Relaxed structures from a DFT study of interstitial N in HfZrO4 (Pc); polar orthorhombic phase, Hf and Zr in alternate (001) planes

They can include metastable forms, forms that only their symmetry keeps from distorting, and reference structures, such as a clean host or a free molecule. Many lattices were held, and may come from another functional. Learned potentials proposed many of the starting structures, and made any amorphous part.

A supercell with the defect (16 Hf, 1 N, 64 O and 16 Zr atoms, charge +1), relaxed in r2SCAN:
97
Lattice="10.5309 0 -0.0159 -0.0154 5.0511 10.1562 5.2654 -10.1022 -0.008" pbc="T T T"
Hf 13.37 -6.215 -0.01
Hf 10.73 -3.868 -0.012
Hf 2.781 -1.158 0.037
Hf 8.114 -1.166 0.03
Hf 10.726 -8.868 0.051
O 6.661 -5.239 1.235
O 11.951 -5.235 1.238
O 4.054 -4.834 1.24
O 9.304 -4.828 1.23
O 1.407 -0.165 1.278
O 6.695 -0.18 1.267
O 4.034 0.231 1.259
O 9.328 0.199 1.267
O 5.939 -7.925 1.814
O 11.223 -7.942 1.841
O 8.559 -7.191 1.752
O 13.846 -7.204 1.804
O 5.936 -2.929 1.842
O 11.21 -2.885 1.798
O 3.255 -2.143 1.871
O 8.587 -2.133 1.86
Zr 5.096 -6.215 2.516
Zr 10.347 -6.209 2.489
Zr 7.729 -3.856 2.498
Zr 12.998 -3.883 2.531
Zr 5.086 -1.218 2.458
Zr 2.462 1.226 2.532
Zr 7.757 1.178 2.544
Zr 10.38 -1.182 2.553
O 6.507 -5.258 3.8
O 11.736 -5.271 3.818
O 3.852 -4.875 3.812
O 9.13 -4.854 3.785
O 6.504 -0.274 3.76
O 1.221 -0.184 3.829
O 3.825 0.122 3.75
O 9.115 0.189 3.826
O 9.67 -7.32 4.149
O 7.148 -7.91 4.378
O 15.037 -7.255 4.354
O 7.191 -2.894 4.392
O 12.415 -2.901 4.373
O 4.533 -2.213 4.35
O 9.808 -2.18 4.408
O 7.102 2.17 4.401
Hf 5.33 1.077 4.851
Hf 8.065 -6.186 4.987
Hf 2.789 -1.213 5.044
Hf 13.313 -6.238 5.058
Hf 5.433 -3.884 5.053
Hf 10.69 -3.896 5.08
Hf 8.048 -1.168 5.072
Hf 10.691 1.17 5.059
O 6.694 -5.296 6.337
O 9.259 -4.879 6.318
O 14.592 -4.881 6.321
O 11.904 -0.26 6.32
O 6.638 -0.038 6.297
O 4.014 0.138 6.267
O 9.312 0.195 6.344
O 11.966 -5.234 6.368
N 5.07 2.476 6.487
O 3.611 2.676 6.829
O 11.169 -2.953 6.938
O 5.932 -2.875 6.861
O 3.299 -2.158 6.892
O 8.531 -2.122 6.919
O 0.753 2.168 6.894
O 8.513 2.871 6.908
Zr 15.633 -6.235 7.601
Zr 7.694 -3.859 7.591
Zr 13.043 -3.848 7.621
Zr 5.109 -1.154 7.585
Zr 10.351 -1.22 7.601
Zr 2.41 1.042 7.616
Zr 7.795 1.138 7.663
O 5.726 2.066 7.657
Zr 10.411 -5.992 7.79
O 6.483 -5.239 8.88
O 14.414 -4.858 8.884
O 9.1 -4.796 8.896
O 6.52 -0.23 8.874
O 11.764 -0.204 8.876
O 3.872 0.207 8.87
O 9.152 0.191 8.882
O 11.835 -5.181 8.958
O 7.16 -2.872 9.432
O 4.538 -2.176 9.422
O 1.936 2.191 9.405
O 9.825 2.867 9.435
O 12.444 -2.833 9.454
O 9.811 -2.161 9.46
O 7.258 2.136 9.576
O 4.572 3.024 9.682
Hf 5.43 -3.867 10.147
Hf 8.042 -1.169 10.129
Hf 5.443 1.209 10.108

A supercell with the defect (16 Hf, 1 N, 64 O and 16 Zr atoms, charge +1), relaxed in HSE06:
97
Lattice="10.5309 0 -0.0159 -0.0154 5.0511 10.1562 5.2654 -10.1022 -0.008" pbc="T T T"
Hf 5.447 -8.914 -0.001
Hf 13.372 -6.221 0.001
Hf 10.726 -3.863 0
Hf 2.785 -1.164 0.046
Hf 8.113 -1.169 0.038
Hf 10.726 -8.861 0.061
O 6.676 -5.227 1.246
O 11.962 -5.223 1.247
O 4.067 -4.847 1.248
O 9.316 -4.841 1.239
O 1.422 -0.152 1.285
O 6.709 -0.166 1.274
O 4.05 0.216 1.267
O 9.341 0.188 1.275
O 8.577 -7.212 1.736
O 5.954 -7.907 1.801
O 11.238 -7.923 1.828
O 13.861 -7.22 1.793
O 5.95 -2.908 1.826
O 11.222 -2.867 1.786
O 8.601 -2.149 1.844
O 3.27 -2.157 1.861
Zr 5.094 -6.216 2.527
Zr 10.346 -6.211 2.501
Zr 7.725 -3.85 2.506
Zr 12.994 -3.878 2.54
Zr 5.086 -1.219 2.471
Zr 2.462 1.229 2.54
Zr 10.378 -1.183 2.564
Zr 7.756 1.18 2.554
O 11.722 -5.257 3.822
O 6.495 -5.246 3.806
O 3.839 -4.884 3.814
O 9.113 -4.865 3.786
O 6.491 -0.259 3.762
O 1.209 -0.171 3.834
O 3.818 0.12 3.758
O 9.103 0.179 3.829
O 9.66 -7.325 4.139
O 15.027 -7.264 4.34
O 4.525 -2.219 4.338
O 7.139 -7.896 4.362
O 7.18 -2.882 4.372
O 12.407 -2.888 4.357
O 9.799 -2.191 4.39
O 7.093 2.18 4.386
Hf 5.324 1.084 4.858
Hf 8.058 -6.181 4.99
Hf 13.312 -6.241 5.066
Hf 5.431 -3.875 5.064
Hf 10.69 -3.889 5.091
Hf 2.789 -1.215 5.057
Hf 8.048 -1.172 5.08
Hf 10.692 1.177 5.069
O 6.705 -5.279 6.343
O 9.269 -4.89 6.324
O 14.602 -4.892 6.327
O 11.916 -0.244 6.331
O 6.649 -0.033 6.303
O 4.023 0.126 6.276
O 11.975 -5.225 6.378
O 9.321 0.185 6.35
N 5.051 2.477 6.491
O 3.636 2.658 6.829
O 5.947 -2.858 6.85
O 11.185 -2.931 6.919
O 3.313 -2.176 6.878
O 8.548 -2.141 6.902
O 0.767 2.186 6.883
O 8.521 2.854 6.895
Zr 15.629 -6.236 7.61
Zr 7.696 -3.857 7.601
Zr 13.039 -3.845 7.631
Zr 5.105 -1.155 7.595
Zr 10.349 -1.218 7.608
Zr 2.405 1.049 7.635
O 5.719 2.072 7.642
Zr 7.788 1.138 7.672
Zr 10.409 -6.001 7.799
O 6.47 -5.23 8.882
O 14.4 -4.869 8.887
O 9.088 -4.812 8.896
O 6.509 -0.222 8.88
O 11.75 -0.189 8.88
O 3.859 0.195 8.874
O 9.136 0.179 8.885
O 11.818 -5.166 8.961
O 7.152 -2.864 9.417
O 12.436 -2.82 9.438
O 4.53 -2.187 9.408
O 9.802 -2.173 9.44
O 1.929 2.199 9.396
O 9.817 2.857 9.418
O 7.249 2.147 9.558
O 4.561 3.013 9.665
Hf 8.041 -1.174 10.138
Hf 5.445 1.213 10.117

A supercell with the defect (16 Hf, 1 N, 64 O and 16 Zr atoms, charge +1), relaxed in PBEsol:
97
Lattice="10.5309 0 -0.0159 -0.0154 5.0511 10.1562 5.2654 -10.1022 -0.008" pbc="T T T"
Hf 13.372 -6.216 -0.012
Hf 10.732 -3.867 -0.012
Hf 2.782 -1.159 0.036
Hf 8.116 -1.166 0.029
Hf 10.726 -8.869 0.051
O 6.662 -5.237 1.243
O 11.952 -5.235 1.246
O 4.055 -4.834 1.248
O 9.304 -4.829 1.238
O 1.407 -0.163 1.285
O 6.696 -0.178 1.274
O 4.034 0.23 1.266
O 9.33 0.198 1.274
O 5.944 -7.919 1.808
O 11.227 -7.938 1.841
O 8.565 -7.194 1.753
O 13.852 -7.209 1.799
O 5.943 -2.921 1.835
O 11.216 -2.879 1.793
O 3.26 -2.147 1.867
O 8.593 -2.137 1.856
Zr 5.093 -6.214 2.516
Zr 10.345 -6.207 2.489
Zr 7.727 -3.856 2.498
Zr 12.997 -3.884 2.53
Zr 5.083 -1.215 2.457
Zr 2.458 1.227 2.531
Zr 7.754 1.177 2.544
Zr 10.378 -1.18 2.551
O 6.506 -5.258 3.803
O 11.735 -5.27 3.82
O 3.851 -4.875 3.814
O 9.129 -4.854 3.786
O 6.504 -0.277 3.763
O 1.219 -0.183 3.833
O 3.823 0.124 3.752
O 9.114 0.189 3.829
O 9.673 -7.313 4.154
O 15.038 -7.253 4.346
O 4.533 -2.21 4.342
O 7.149 -7.912 4.371
O 7.192 -2.897 4.384
O 12.416 -2.904 4.367
O 9.808 -2.18 4.401
O 7.104 2.169 4.392
Hf 5.331 1.079 4.849
Hf 8.064 -6.183 4.986
Hf 2.79 -1.214 5.043
Hf 13.314 -6.239 5.056
Hf 5.434 -3.882 5.052
Hf 10.69 -3.897 5.079
Hf 8.05 -1.168 5.072
Hf 10.692 1.17 5.059
O 6.69 -5.293 6.342
O 9.254 -4.881 6.323
O 14.59 -4.88 6.328
O 11.901 -0.264 6.327
O 6.636 -0.032 6.305
O 4.012 0.14 6.273
O 11.965 -5.236 6.374
O 9.313 0.193 6.351
N 5.065 2.47 6.494
O 3.623 2.666 6.835
O 11.172 -2.953 6.935
O 5.937 -2.868 6.856
O 3.303 -2.161 6.888
O 8.537 -2.129 6.916
O 0.763 2.173 6.89
O 8.522 2.864 6.902
Zr 15.628 -6.234 7.598
Zr 7.689 -3.861 7.59
Zr 13.038 -3.851 7.619
Zr 5.105 -1.152 7.584
Zr 10.347 -1.222 7.601
Zr 2.403 1.036 7.616
Zr 7.792 1.137 7.666
O 5.731 2.074 7.663
Zr 10.407 -5.988 7.791
O 6.479 -5.239 8.882
O 14.411 -4.858 8.886
O 9.095 -4.794 8.9
O 6.517 -0.232 8.879
O 11.76 -0.207 8.88
O 3.87 0.208 8.873
O 9.15 0.189 8.887
O 11.834 -5.179 8.963
O 7.16 -2.874 9.426
O 12.445 -2.834 9.447
O 4.539 -2.174 9.413
O 1.936 2.188 9.399
O 9.825 2.868 9.426
O 9.81 -2.16 9.455
O 7.262 2.133 9.569
O 4.573 3.028 9.678
Hf 5.431 -3.866 10.144
Hf 8.043 -1.169 10.129
Hf 5.445 1.209 10.107

A supercell with the defect (16 Hf, 1 N, 64 O and 16 Zr atoms, charge +1), relaxed in RPBE:
97
Lattice="10.5309 0 -0.0159 -0.0154 5.0511 10.1562 5.2654 -10.1022 -0.008" pbc="T T T"
Hf 10.725 -8.871 0.042
Hf 13.37 -6.216 -0.021
Hf 2.778 -1.159 0.029
Hf 8.115 -1.169 0.021
O 6.643 -5.253 1.228
O 11.936 -5.249 1.234
O 4.037 -4.821 1.238
O 9.288 -4.816 1.224
O 1.388 -0.18 1.273
O 6.678 -0.194 1.263
O 4.014 0.246 1.255
O 9.312 0.21 1.263
O 5.924 -7.938 1.832
O 8.543 -7.179 1.771
O 13.833 -7.194 1.823
O 11.198 -2.897 1.816
O 11.21 -7.956 1.86
O 5.923 -2.944 1.867
O 3.241 -2.134 1.89
O 8.573 -2.123 1.883
Zr 5.082 -1.214 2.445
Zr 5.091 -6.213 2.505
Zr 10.343 -6.206 2.475
Zr 7.726 -3.863 2.487
Zr 12.994 -3.89 2.52
Zr 10.375 -1.179 2.544
Zr 2.455 1.22 2.519
Zr 7.752 1.171 2.532
O 3.83 0.131 3.736
O 6.517 -5.274 3.786
O 11.744 -5.288 3.806
O 3.862 -4.862 3.802
O 9.143 -4.838 3.774
O 6.512 -0.291 3.751
O 1.229 -0.199 3.818
O 9.122 0.203 3.817
O 9.691 -7.3 4.157
O 15.058 -7.233 4.369
O 7.214 -2.919 4.409
O 12.436 -2.927 4.389
O 4.553 -2.193 4.364
O 9.829 -2.159 4.426
O 7.123 2.15 4.413
O 1.906 2.167 4.401
Hf 5.335 1.08 4.842
Hf 8.068 -6.187 4.977
Hf 13.313 -6.238 5.048
Hf 5.435 -3.887 5.041
Hf 2.79 -1.215 5.031
Hf 10.693 1.169 5.049
Hf 10.69 -3.899 5.07
Hf 8.048 -1.169 5.065
O 6.68 -5.311 6.332
O 9.244 -4.868 6.314
O 14.578 -4.868 6.317
O 11.889 -0.276 6.313
O 6.625 -0.046 6.295
O 4.001 0.15 6.263
O 9.301 0.206 6.339
O 11.955 -5.244 6.363
N 5.067 2.477 6.493
O 3.602 2.689 6.848
O 5.921 -2.886 6.877
O 3.287 -2.143 6.912
O 8.518 -2.11 6.941
O 0.748 2.158 6.911
O 8.507 2.881 6.927
O 11.155 -2.971 6.963
Zr 15.627 -6.233 7.587
Zr 7.69 -3.864 7.578
Zr 13.043 -3.851 7.609
Zr 5.108 -1.151 7.573
Zr 10.348 -1.22 7.59
Zr 2.408 1.032 7.601
Zr 7.795 1.135 7.651
O 5.731 2.07 7.67
Zr 10.413 -5.98 7.782
O 6.494 -5.255 8.867
O 11.851 -5.196 8.95
O 9.107 -4.778 8.889
O 14.424 -4.845 8.873
O 6.526 -0.243 8.862
O 11.773 -0.223 8.866
O 3.879 0.22 8.861
O 9.164 0.205 8.871
O 7.177 -2.893 9.444
O 4.558 -2.156 9.434
O 1.956 2.17 9.413
O 9.844 2.888 9.447
O 12.464 -2.857 9.469
O 9.83 -2.139 9.477
O 7.278 2.111 9.592
O 4.594 3.048 9.706
Hf 5.43 -3.869 10.135
Hf 8.042 -1.169 10.119
Hf 5.439 1.208 10.103
Hf 10.718 1.182 10.133
